Relaxed structures: C2/m CuAl(001) on P-4m2 HgCdTe2(001) [zincblende (100)]

5 cells of CuAl(001) on 6 of HgCdTe2(001), with [110] along [110]; the film is strained by +3.6% and +1.5% in the plane and −1.9% along its normal. The learned potential PET-MAD placed the film on the substrate, for up to three pairs of terminations. DFT then relaxed up to 6 Å on each side of the interface, with the rest of the substrate held and the rest of the film rigid, and the same atoms of each slab alone.

The interface (75 Al, 24 Cd, 75 Cu, 24 Hg and 48 Te atoms), relaxed in r2SCAN+rVV10:
246
Lattice="4.6089 4.6089 0 -13.8267 13.8267 0 0 0 53.76" pbc="T T F"
Hg 0.001 0.001 6.74
Hg -4.608 4.61 6.74
Hg -9.217 9.219 6.74
Te 0.002 6.585 6.847
Te -4.607 11.194 6.847
Te -9.216 15.803 6.847
Te -0.002 2.632 6.858
Te -4.611 7.241 6.858
Te -9.22 11.85 6.858
Cd -2.3 6.905 8.549
Cd -6.909 11.514 8.549
Cd -11.518 16.123 8.549
Cd 2.303 6.905 8.551
Cd -2.306 11.514 8.551
Cd -6.915 16.123 8.551
Te -2.317 4.601 10.182
Te 2.315 4.601 10.183
Te -6.926 9.21 10.182
Te -2.294 9.21 10.183
Te -11.534 13.819 10.182
Te -6.903 13.819 10.183
Hg 0 0 11.83
Hg -4.609 4.609 11.83
Hg 0 4.609 11.83
Hg -9.218 9.218 11.83
Hg -4.609 9.218 11.83
Hg -9.218 13.827 11.83
Te 0 2.304 13.476
Te -4.609 6.913 13.476
Te 0 6.913 13.476
Te -9.218 11.522 13.476
Te -4.609 11.522 13.476
Te -9.218 16.131 13.476
Cd -2.305 2.304 15.108
Cd 2.304 2.304 15.108
Cd -6.913 6.913 15.108
Cd -2.304 6.913 15.108
Cd -11.522 11.522 15.108
Cd -6.913 11.522 15.108
Te -2.304 4.609 16.739
Te 2.304 4.609 16.739
Te -6.913 9.218 16.739
Te -2.304 9.218 16.739
Te -11.522 13.827 16.739
Te -6.913 13.827 16.739
Hg 0 0 18.385
Hg -4.609 4.609 18.385
Hg 0 4.609 18.385
Hg -9.218 9.218 18.385
Hg -4.609 9.218 18.385
Hg -9.218 13.827 18.385
Te 0 2.304 20.031
Te -4.609 6.913 20.031
Te 0 6.913 20.031
Te -9.218 11.522 20.031
Te -4.609 11.522 20.031
Te -9.218 16.131 20.031
Cd -2.305 2.304 21.663
Cd 2.304 2.304 21.663
Cd -6.913 6.913 21.663
Cd -2.304 6.913 21.663
Cd -11.522 11.522 21.663
Cd -6.913 11.522 21.663
Te -2.304 4.609 23.295
Te 2.304 4.609 23.295
Te -6.913 9.218 23.295
Te -2.304 9.218 23.295
Te -11.522 13.827 23.295
Te -6.913 13.827 23.295
Hg 0 0 24.941
Hg -4.609 4.609 24.941
Hg 0 4.609 24.941
Hg -9.218 9.218 24.941
Hg -4.609 9.218 24.941
Hg -9.218 13.827 24.941
Te -9.31 11.517 26.536
Te 0.139 2.349 26.588
Te -4.572 6.917 26.603
Te -0.118 6.88 26.582
Te -4.754 11.49 26.594
Te -9.3 16.122 26.567
Cd -2.306 2.41 27.954
Cd -2.361 11.573 28.071
Cd -7.013 15.924 28.137
Cd -7.135 11.469 28.27
Cd 2.347 2.387 28.412
Cd -2.357 6.787 28.397
Te 2.98 4.881 29.676
Te -1.973 9.259 29.684
Te -6.537 13.723 29.782
Te -11.466 13.707 29.853
Te -2.689 4.386 29.96
Te -7.416 9.072 29.974
Hg -4.816 9.874 30.576
Hg 0.543 5.229 30.89
Hg -8.732 16.333 31.184
Cu -4.874 5.469 31.832
Cu -0.222 1.173 31.941
Cu -11.328 15.532 31.942
Cu -1.243 3.673 32.043
Cu -3.887 12.028 32.027
Cu -7.68 13.815 32.041
Cu 0.829 7.694 32.056
Cu -2.794 9.536 32.108
Cu -6.507 11.391 32.082
Cu -10.273 13.143 32.064
Al -3.824 7.538 33.072
Al 0.802 3 33.182
Al 3.498 3.861 33.193
Al -7.5 9.458 33.236
Al -11.232 11.271 33.242
Al -0.209 5.839 33.294
Al -6.457 6.773 33.26
Al -5.614 13.225 33.307
Al -2.985 4.906 33.378
Al -9.414 14.883 33.428
Al -8.516 12.049 33.486
Al 2.572 6.561 33.579
Al -1.092 8.515 33.605
Al -4.71 10.279 33.575
Al -12.248 13.946 33.613
Cu -1.002 4.058 34.808
Cu 1.588 4.658 34.807
Cu -2.065 6.571 34.842
Cu -5.731 8.402 34.841
Cu -7.437 14.2 34.848
Cu -9.431 10.224 34.88
Cu -3.724 12.39 34.861
Cu -11.144 16.036 34.872
Cu -8.559 16.627 34.886
Cu -4.63 6.021 34.967
Cu -1.987 2.078 36.131
Al 0.51 2.485 36.106
Al 3.787 4.451 36.086
Al 0.128 6.3 36.106
Al -3.546 8.178 36.082
Cu -1.051 8.55 36.142
Al -7.246 9.984 36.12
Cu -4.741 10.395 36.119
Al -2.234 10.796 36.13
Al -10.951 11.824 36.095
Cu -8.432 12.225 36.097
Al -5.916 12.636 36.142
Al -3.161 4.328 36.169
Cu -12.153 14.06 36.153
Al -9.633 14.438 36.221
Cu 1.609 4.671 37.399
Cu -2.078 6.515 37.399
Cu -5.765 8.358 37.399
Cu -9.453 10.202 37.399
Cu -8.531 16.654 37.399
Cu -0.989 4.063 37.466
Cu -4.676 5.907 37.466
Cu -3.754 12.359 37.466
Cu -7.441 14.203 37.466
Cu -11.128 16.046 37.466
Al -1.962 2.149 38.679
Al -1.041 8.602 38.679
Al -4.728 10.445 38.679
Al -8.415 12.289 38.679
Al -12.102 14.133 38.679
Al 3.565 3.967 38.89
Al -0.122 5.81 38.89
Al -3.809 7.654 38.89
Al -7.496 9.497 38.89
Al -11.183 11.341 38.89
Al 0.796 3.018 39.101
Al -2.891 4.861 39.101
Al -6.578 6.705 39.101
Al -5.656 13.157 39.101
Al -9.343 15.001 39.101
Cu -0.176 1.104 40.314
Cu 0.745 7.557 40.314
Cu -2.942 9.4 40.314
Cu -6.629 11.244 40.314
Cu -10.316 13.087 40.314
Cu 1.834 5.106 40.379
Cu -1.853 6.949 40.379
Cu -5.54 8.793 40.379
Cu -9.227 10.636 40.379
Cu -8.305 17.089 40.379
Al -1.689 2.676 41.606
Cu 0.818 3.079 41.643
Cu -2.869 4.923 41.643
Cu -6.556 6.767 41.643
Al -0.767 9.129 41.606
Al -4.454 10.972 41.606
Al -8.141 12.816 41.606
Cu -5.635 13.219 41.643
Al -11.828 14.66 41.606
Cu -9.322 15.063 41.643
Al 3.323 3.48 41.68
Al -0.364 5.324 41.68
Al -4.051 7.167 41.68
Al -7.739 9.011 41.68
Al -6.817 15.463 41.68
Cu -0.202 1.042 42.909
Cu 0.72 7.494 42.909
Cu -2.967 9.338 42.909
Cu -6.654 11.181 42.909
Cu -10.341 13.025 42.909
Cu 1.813 5.075 42.953
Cu -1.874 6.918 42.953
Cu -5.561 8.762 42.953
Cu -9.248 10.605 42.953
Cu -8.326 17.058 42.953
Al 0.832 3.11 44.122
Al -2.855 4.954 44.122
Al -6.542 6.797 44.122
Al -5.62 13.249 44.122
Al -9.307 15.093 44.122
Al -1.912 2.225 44.367
Al -0.99 8.678 44.367
Al -4.677 10.521 44.367
Al -8.364 12.365 44.367
Al -12.051 14.209 44.367
Al 3.594 4.022 44.6
Al -0.094 5.865 44.6
Al -3.781 7.709 44.6
Al -7.468 9.552 44.6
Al -11.155 11.396 44.6
Cu -1.071 3.909 45.899
Cu -4.758 5.753 45.899
Cu -3.836 12.205 45.899
Cu -7.523 14.049 45.899
Cu -11.21 15.892 45.899
Cu 0.066 1.573 45.952
Cu 0.987 8.025 45.952
Cu -2.7 9.869 45.952
Cu -6.387 11.712 45.952
Cu -10.074 13.556 45.952
Al 1.191 3.824 46.859
Al -2.496 5.667 46.859
Al -6.183 7.511 46.859
Al -5.261 13.963 46.859
Al -8.948 15.807 46.859
Cu 3.651 4.138 47.039
Cu -0.036 5.982 47.039
Cu -3.723 7.825 47.039
Cu -7.41 9.669 47.039
Cu -11.097 11.512 47.039
Al 2.434 6.312 47.054
Al -1.253 8.155 47.054
Al -4.94 9.999 47.054
Al -8.627 11.843 47.054
Al -12.314 13.686 47.054

The strained slab of C2/m CuAl(001) alone (75 Al and 75 Cu atoms), relaxed in r2SCAN+rVV10:
150
Lattice="4.6089 4.6089 0 -13.8267 13.8267 0 0 0 28" pbc="T T F"
Cu -0.07 1.304 6.624
Cu -1.218 3.618 6.579
Cu -4.905 5.461 6.579
Cu 0.851 7.756 6.624
Cu -2.836 9.6 6.624
Cu -6.523 11.443 6.624
Cu -3.983 11.914 6.579
Cu -10.21 13.287 6.624
Cu -7.67 13.757 6.579
Cu -11.357 15.601 6.579
Al 0.905 3.254 7.542
Al 3.532 3.9 7.542
Al -2.782 5.098 7.542
Al -0.155 5.744 7.542
Al -6.469 6.941 7.542
Al -3.842 7.587 7.542
Al -7.53 9.431 7.542
Al -11.217 11.274 7.542
Al -5.548 13.394 7.542
Al -9.235 15.237 7.542
Al 2.519 6.481 7.946
Al -1.168 8.324 7.946
Al -4.856 10.168 7.946
Al -8.543 12.011 7.946
Al -12.23 13.855 7.946
Cu -0.978 4.093 9.274
Cu 1.608 4.661 9.301
Cu -4.665 5.936 9.274
Cu -2.079 6.504 9.301
Cu -5.766 8.348 9.301
Cu -9.453 10.191 9.301
Cu -3.744 12.389 9.274
Cu -7.431 14.232 9.274
Cu -11.118 16.076 9.274
Cu -8.531 16.644 9.301
Cu -1.981 2.091 10.511
Al 0.522 2.484 10.496
Al -3.165 4.328 10.496
Al 3.817 4.469 10.463
Al 0.129 6.312 10.463
Al -3.558 8.156 10.463
Cu -1.06 8.543 10.511
Al -7.245 9.999 10.463
Cu -4.747 10.387 10.511
Al -2.243 10.78 10.496
Al -10.932 11.843 10.463
Cu -8.434 12.23 10.511
Al -5.93 12.624 10.496
Cu -12.121 14.074 10.511
Al -9.617 14.467 10.496
Cu 1.609 4.668 11.784
Cu -2.078 6.512 11.784
Cu -5.765 8.355 11.784
Cu -9.452 10.199 11.784
Cu -8.53 16.651 11.784
Cu -0.988 4.061 11.851
Cu -4.675 5.904 11.851
Cu -3.754 12.357 11.851
Cu -7.441 14.2 11.851
Cu -11.128 16.044 11.851
Al -1.962 2.147 13.064
Al -1.04 8.599 13.064
Al -4.727 10.443 13.064
Al -8.414 12.286 13.064
Al -12.101 14.13 13.064
Al 3.566 3.964 13.275
Al -0.122 5.808 13.275
Al -3.809 7.651 13.275
Al -7.496 9.495 13.275
Al -11.183 11.338 13.275
Al 0.797 3.015 13.486
Al -2.89 4.859 13.486
Al -6.577 6.702 13.486
Al -5.655 13.155 13.486
Al -9.342 14.998 13.486
Cu -0.176 1.102 14.699
Cu 0.746 7.554 14.699
Cu -2.941 9.398 14.699
Cu -6.628 11.241 14.699
Cu -10.315 13.085 14.699
Cu 1.835 5.103 14.764
Cu -1.852 6.947 14.764
Cu -5.539 8.79 14.764
Cu -9.226 10.634 14.764
Cu -8.305 17.086 14.764
Al -1.688 2.674 15.991
Cu 0.818 3.077 16.028
Cu -2.869 4.92 16.028
Cu -6.556 6.764 16.028
Al -0.767 9.126 15.991
Al -4.454 10.97 15.991
Al -8.141 12.813 15.991
Cu -5.634 13.216 16.028
Al -11.828 14.657 15.991
Cu -9.321 15.06 16.028
Al 3.323 3.478 16.065
Al -0.364 5.321 16.065
Al -4.051 7.165 16.065
Al -7.738 9.008 16.065
Al -6.816 15.461 16.065
Cu -0.201 1.039 17.294
Cu 1.814 5.072 17.338
Cu -1.873 6.915 17.338
Cu 0.72 7.492 17.294
Cu -5.56 8.759 17.338
Cu -2.967 9.335 17.294
Cu -9.248 10.603 17.338
Cu -6.654 11.179 17.294
Cu -10.341 13.022 17.294
Cu -8.326 17.055 17.338
Al 0.833 3.107 18.507
Al -2.854 4.951 18.507
Al -6.542 6.794 18.507
Al -5.62 13.247 18.507
Al -9.307 15.09 18.507
Al -1.911 2.223 18.752
Al -0.99 8.675 18.752
Al -4.677 10.519 18.752
Al -8.364 12.362 18.752
Al -12.051 14.206 18.752
Al 3.594 4.019 18.985
Al -0.093 5.862 18.985
Al -3.78 7.706 18.985
Al -7.467 9.55 18.985
Al -11.154 11.393 18.985
Cu 0.066 1.57 20.337
Cu -1.07 3.906 20.284
Cu -4.758 5.75 20.284
Cu 0.988 8.022 20.337
Cu -2.699 9.866 20.337
Cu -6.387 11.71 20.337
Cu -3.836 12.202 20.284
Cu -10.074 13.553 20.337
Cu -7.523 14.046 20.284
Cu -11.21 15.889 20.284
Al 1.192 3.821 21.244
Al -2.495 5.665 21.244
Al -6.183 7.508 21.244
Al -5.261 13.961 21.244
Al -8.948 15.804 21.244
Cu 3.652 4.136 21.424
Cu -0.035 5.979 21.424
Al 2.435 6.309 21.439
Cu -3.723 7.823 21.424
Al -1.252 8.153 21.439
Cu -7.41 9.666 21.424
Al -4.94 9.996 21.439
Cu -11.097 11.51 21.424
Al -8.627 11.84 21.439
Al -12.314 13.684 21.439

The interface (75 Al, 24 Cd, 75 Cu, 24 Hg and 48 Te atoms), relaxed in r2SCAN+rVV10:
246
Lattice="4.6089 4.6089 0 -13.8267 13.8267 0 0 0 53.76" pbc="T T F"
Hg 0.001 0.001 6.856
Hg -4.608 4.61 6.856
Hg -9.217 9.219 6.856
Te -0.002 2.632 6.974
Te 0.002 6.585 6.964
Te -4.611 7.241 6.974
Te -4.607 11.194 6.964
Te -9.22 11.85 6.974
Te -9.216 15.803 6.964
Cd -2.3 6.905 8.665
Cd 2.303 6.905 8.667
Cd -6.909 11.514 8.665
Cd -2.306 11.514 8.667
Cd -11.518 16.123 8.665
Cd -6.915 16.123 8.667
Te -2.317 4.601 10.299
Te 2.315 4.601 10.3
Te -6.926 9.21 10.299
Te -2.294 9.21 10.3
Te -11.534 13.819 10.299
Te -6.903 13.819 10.3
Hg 0 0 11.947
Hg -4.609 4.609 11.947
Hg 0 4.609 11.947
Hg -9.218 9.218 11.947
Hg -4.609 9.218 11.947
Hg -9.218 13.827 11.947
Te 0 2.304 13.592
Te -4.609 6.913 13.592
Te 0 6.913 13.592
Te -9.218 11.522 13.592
Te -4.609 11.522 13.592
Te -9.218 16.131 13.592
Cd -2.305 2.304 15.224
Cd 2.304 2.304 15.224
Cd -6.913 6.913 15.224
Cd -2.304 6.913 15.224
Cd -11.522 11.522 15.224
Cd -6.913 11.522 15.224
Te -2.304 4.609 16.856
Te 2.304 4.609 16.856
Te -6.913 9.218 16.856
Te -2.304 9.218 16.856
Te -11.522 13.827 16.856
Te -6.913 13.827 16.856
Hg 0 0 18.502
Hg -4.609 4.609 18.502
Hg 0 4.609 18.502
Hg -9.218 9.218 18.502
Hg -4.609 9.218 18.502
Hg -9.218 13.827 18.502
Te 0 2.304 20.148
Te -4.609 6.913 20.148
Te 0 6.913 20.148
Te -9.218 11.522 20.148
Te -4.609 11.522 20.148
Te -9.218 16.131 20.148
Cd -2.305 2.304 21.779
Cd 2.304 2.304 21.779
Cd -6.913 6.913 21.779
Cd -2.304 6.913 21.779
Cd -11.522 11.522 21.779
Cd -6.913 11.522 21.779
Te -2.304 4.609 23.411
Te 2.304 4.609 23.411
Te -6.913 9.218 23.411
Te -2.304 9.218 23.411
Te -11.522 13.827 23.411
Te -6.913 13.827 23.411
Hg 0 0 25.057
Hg -4.609 4.609 25.057
Hg 0 4.609 25.057
Hg -9.218 9.218 25.057
Hg -4.609 9.218 25.057
Hg -9.218 13.827 25.057
Te -4.663 6.911 26.646
Te 0.074 2.344 26.681
Te 0.128 6.873 26.706
Te -4.547 11.508 26.699
Te -9.036 16.119 26.694
Te -9.096 11.553 26.754
Cd -2.296 6.554 28.108
Cd 2.461 2.519 28.223
Cd -2.098 2.394 28.443
Cd -2.239 11.396 28.405
Cd -6.801 11.511 28.418
Cd -11.338 11.643 28.439
Te -12.174 14.052 29.701
Te -2.336 8.874 29.776
Te -3.059 4.557 29.933
Te -7.419 9.044 30.042
Te 2.622 4.635 30.14
Te -6.664 13.936 30.185
Hg 0.067 6.089 30.273
Hg -4.956 10.392 30.47
Hg -9.457 15.597 30.685
Cu 0.315 1.39 31.949
Cu 0.711 3.901 31.917
Cu -1.169 7.723 31.937
Cu -9.449 10.363 31.894
Cu -2.988 11.43 31.925
Cu -1.613 5.122 31.989
Cu -5.3 12.501 32.033
Cu -7.102 16.156 31.982
Cu -3.373 8.882 32.104
Cu -11.333 14.024 32.061
Al -1.344 2.913 33.065
Cu 2.787 5.004 33.083
Al 0.529 6.205 33.148
Al -7.712 8.991 33.148
Al -1.22 9.953 33.148
Al -9.598 12.591 33.053
Al 2.346 2.486 33.193
Cu -3.649 4.075 33.157
Al -3.264 6.602 33.174
Cu -5.498 7.782 33.187
Cu -7.397 11.44 33.224
Al -7.049 13.899 33.23
Al -5.156 10.284 33.286
Cu -9.236 15.121 33.259
Al -8.828 17.61 33.276
Cu -1.083 7.718 34.419
Cu -9.397 10.416 34.416
Cu -2.919 11.385 34.422
Cu 0.141 1.382 34.473
Cu 0.778 4.031 34.461
Cu -1.688 5.076 34.474
Cu -3.534 8.774 34.518
Cu -5.384 12.464 34.5
Cu -11.223 14.126 34.5
Cu -7.215 16.103 34.492
Al -3.617 4.132 35.714
Al 2.841 5.016 35.694
Al -5.456 7.794 35.722
Al -7.299 11.475 35.735
Al -9.146 15.198 35.743
Al 1.878 2.262 35.938
Al 0.045 5.968 35.921
Al -8.238 8.725 35.928
Al -1.766 9.658 35.911
Al -10.044 12.396 35.875
Al -0.912 3.18 36.087
Al -2.726 6.855 36.124
Al -4.568 10.555 36.135
Al -12.872 13.309 36.153
Al -6.41 14.233 36.15
Cu 1.192 4.221 37.417
Cu -4.653 5.897 37.351
Cu 1.8 6.819 37.351
Cu -0.651 7.908 37.417
Cu -6.496 9.585 37.351
Cu -8.947 10.674 37.417
Cu -2.495 11.595 37.417
Cu -8.34 13.272 37.351
Cu -10.791 14.361 37.417
Cu -10.183 16.959 37.351
Al -3.081 4.385 38.644
Al 3.372 5.307 38.644
Al -4.924 8.072 38.644
Al -6.768 11.759 38.644
Al -8.611 15.446 38.644
Al 1.41 2.022 38.717
Cu -0.834 3.205 38.68
Al -0.433 5.71 38.717
Cu -2.677 6.892 38.68
Al -2.277 9.397 38.717
Cu -4.521 10.579 38.68
Al -10.573 12.162 38.717
Al -4.12 13.084 38.717
Cu -12.817 13.344 38.68
Cu -6.365 14.266 38.68
Cu -4.703 5.874 39.943
Cu 1.749 6.796 39.943
Cu -6.547 9.561 39.943
Cu -8.39 13.248 39.943
Cu -10.234 16.935 39.943
Cu 1.141 4.198 40.009
Cu -0.702 7.885 40.009
Cu -8.998 10.651 40.009
Cu -2.546 11.572 40.009
Cu -10.842 14.338 40.009
Al -0.773 3.225 41.222
Al -2.616 6.912 41.222
Al -4.46 10.599 41.222
Al -12.756 13.364 41.222
Al -6.303 14.286 41.222
Al -3.564 4.143 41.433
Al 2.888 5.065 41.433
Al -5.408 7.83 41.433
Al -7.251 11.517 41.433
Al -9.095 15.204 41.433
Al 1.939 2.296 41.644
Al 0.096 5.984 41.644
Al -8.2 8.749 41.644
Al -1.748 9.671 41.644
Al -10.044 12.436 41.644
Cu 0.017 1.32 42.859
Cu -2.409 2.414 42.878
Cu -1.827 5.007 42.859
Cu -4.253 6.101 42.878
Cu -3.671 8.694 42.859
Cu -6.096 9.789 42.878
Cu -5.514 12.382 42.859
Cu -7.94 13.476 42.878
Cu -7.358 16.069 42.859
Cu -9.783 17.163 42.878
Cu 2.028 2.324 44.141
Al -0.222 3.507 44.123
Cu 0.184 6.011 44.141
Al -2.066 7.194 44.123
Cu -8.111 8.776 44.141
Cu -1.659 9.698 44.141
Al -3.91 10.881 44.123
Cu -9.955 12.463 44.141
Al -12.206 13.646 44.123
Al -5.753 14.568 44.123
Al 2.421 4.83 44.179
Al -5.875 7.595 44.179
Al 0.578 8.517 44.179
Al -7.718 11.282 44.179
Al -9.562 14.969 44.179
Cu 0.004 1.317 45.465
Cu -1.839 5.004 45.465
Cu -4.261 6.099 45.501
Cu 2.192 7.021 45.501
Cu -3.683 8.691 45.465
Cu -6.104 9.786 45.501
Cu -5.526 12.378 45.465
Cu -7.948 13.473 45.501
Cu -7.37 16.066 45.465
Cu -9.791 17.161 45.501
Al 2.018 2.326 46.688
Al 0.174 6.013 46.688
Al -8.122 8.779 46.688
Al -1.669 9.701 46.688
Al -9.965 12.466 46.688
Al -0.573 3.332 46.944
Al -2.417 7.019 46.944
Al -4.261 10.706 46.944
Al -12.556 13.472 46.944
Al -6.104 14.393 46.944
Al -3.666 4.093 46.968
Al 2.787 5.014 46.968
Al -5.51 7.78 46.968
Al -7.353 11.467 46.968
Al -9.197 15.154 46.968

The strained slab of C2/m CuAl(001) alone (75 Al and 75 Cu atoms), relaxed in r2SCAN+rVV10:
150
Lattice="4.6089 4.6089 0 -13.8267 13.8267 0 0 0 28" pbc="T T F"
Cu 0.353 1.487 6.532
Cu 0.631 3.931 6.52
Cu -1.49 5.174 6.532
Cu -1.213 7.618 6.52
Cu -3.334 8.861 6.532
Cu -9.508 10.383 6.52
Cu -3.056 11.305 6.52
Cu -5.178 12.548 6.532
Cu -11.352 14.07 6.519
Cu -7.021 16.235 6.532
Al 2.436 2.53 7.474
Al -1.424 2.902 7.53
Al 0.592 6.217 7.474
Al -3.268 6.589 7.53
Al -7.704 8.982 7.474
Al -1.252 9.904 7.474
Al -5.112 10.277 7.53
Al -9.547 12.669 7.474
Al -6.955 13.964 7.53
Al -8.798 17.651 7.53
Cu -3.656 4.091 7.647
Cu 2.796 5.013 7.647
Cu -5.5 7.778 7.647
Cu -7.343 11.466 7.647
Cu -9.187 15.153 7.647
Cu 0.164 1.39 8.992
Cu 0.812 4.022 8.981
Cu -1.68 5.077 8.992
Cu -1.031 7.71 8.981
Cu -3.523 8.764 8.992
Cu -9.327 10.475 8.981
Cu -2.875 11.397 8.981
Cu -5.367 12.451 8.992
Cu -11.171 14.162 8.98
Cu -7.211 16.138 8.992
Al -3.581 4.121 10.187
Al 2.871 5.043 10.187
Al -5.425 7.808 10.187
Al -7.269 11.496 10.187
Al -9.112 15.183 10.187
Al 1.947 2.286 10.353
Al 0.103 5.973 10.353
Al -8.193 8.739 10.353
Al -1.741 9.661 10.354
Al -10.037 12.426 10.354
Al -0.879 3.168 10.567
Al -2.722 6.855 10.567
Al -4.566 10.542 10.567
Al -12.862 13.308 10.567
Al -6.409 14.229 10.567
Cu -4.624 5.905 11.812
Cu 1.828 6.827 11.812
Cu -6.468 9.592 11.812
Cu -8.311 13.279 11.812
Cu -10.155 16.966 11.812
Cu 1.221 4.229 11.878
Cu -0.623 7.916 11.878
Cu -8.919 10.681 11.878
Cu -2.466 11.603 11.878
Cu -10.762 14.368 11.878
Cu -0.805 3.212 13.142
Al -3.052 4.393 13.105
Al 3.4 5.314 13.105
Cu -2.649 6.899 13.142
Al -4.896 8.08 13.105
Cu -4.493 10.586 13.142
Al -6.739 11.767 13.105
Cu -12.789 13.352 13.142
Cu -6.336 14.274 13.142
Al -8.583 15.454 13.105
Al 1.439 2.03 13.179
Al -0.405 5.717 13.179
Al -2.248 9.404 13.179
Al -10.544 12.17 13.179
Al -4.092 13.091 13.179
Cu -4.675 5.882 14.404
Cu 1.778 6.803 14.404
Cu -6.519 9.569 14.404
Cu -8.362 13.256 14.404
Cu -10.206 16.943 14.404
Cu 1.17 4.206 14.471
Cu -0.674 7.893 14.471
Cu -8.97 10.658 14.471
Cu -2.517 11.58 14.471
Cu -10.813 14.345 14.471
Al -0.744 3.232 15.683
Al -2.588 6.919 15.683
Al -4.431 10.606 15.683
Al -12.727 13.372 15.683
Al -6.275 14.293 15.683
Al -3.536 4.151 15.895
Al 2.917 5.072 15.895
Al -5.379 7.838 15.895
Al -7.223 11.525 15.895
Al -9.066 15.212 15.895
Al 1.968 2.304 16.105
Al 0.124 5.991 16.105
Al -8.172 8.756 16.105
Al -1.719 9.678 16.105
Al -10.015 12.444 16.105
Cu 0.045 1.328 17.32
Cu -2.381 2.422 17.339
Cu -1.799 5.015 17.32
Cu -4.224 6.109 17.339
Cu -3.642 8.702 17.32
Cu -6.068 9.796 17.339
Cu -5.486 12.389 17.32
Cu -7.911 13.483 17.339
Cu -7.329 16.076 17.32
Cu -9.755 17.17 17.339
Cu 2.057 2.331 18.602
Al -0.194 3.514 18.584
Al 2.45 4.837 18.64
Cu 0.213 6.018 18.602
Al -2.037 7.202 18.584
Al -5.846 7.603 18.64
Al 0.606 8.524 18.64
Cu -8.083 8.784 18.602
Cu -1.631 9.706 18.602
Al -3.881 10.889 18.584
Al -7.69 11.29 18.64
Cu -9.927 12.471 18.602
Al -12.177 13.654 18.584
Al -5.725 14.576 18.584
Al -9.533 14.977 18.64
Cu 0.033 1.325 19.927
Cu -1.811 5.012 19.927
Cu -3.654 8.699 19.927
Cu -5.498 12.386 19.927
Cu -7.341 16.073 19.927
Cu -2.389 2.42 19.962
Cu -4.232 6.107 19.962
Cu -6.076 9.794 19.962
Cu -7.919 13.481 19.962
Cu -9.763 17.168 19.962
Al 2.046 2.334 21.15
Al 0.203 6.021 21.15
Al -8.093 8.786 21.15
Al -1.641 9.708 21.15
Al -9.937 12.473 21.15
Al -0.545 3.34 21.405
Al -3.637 4.1 21.429
Al 2.815 5.022 21.429
Al -2.388 7.027 21.405
Al -5.481 7.787 21.429
Al -4.232 10.714 21.405
Al -7.325 11.474 21.429
Al -12.528 13.479 21.405
Al -6.076 14.401 21.405
Al -9.168 15.161 21.429
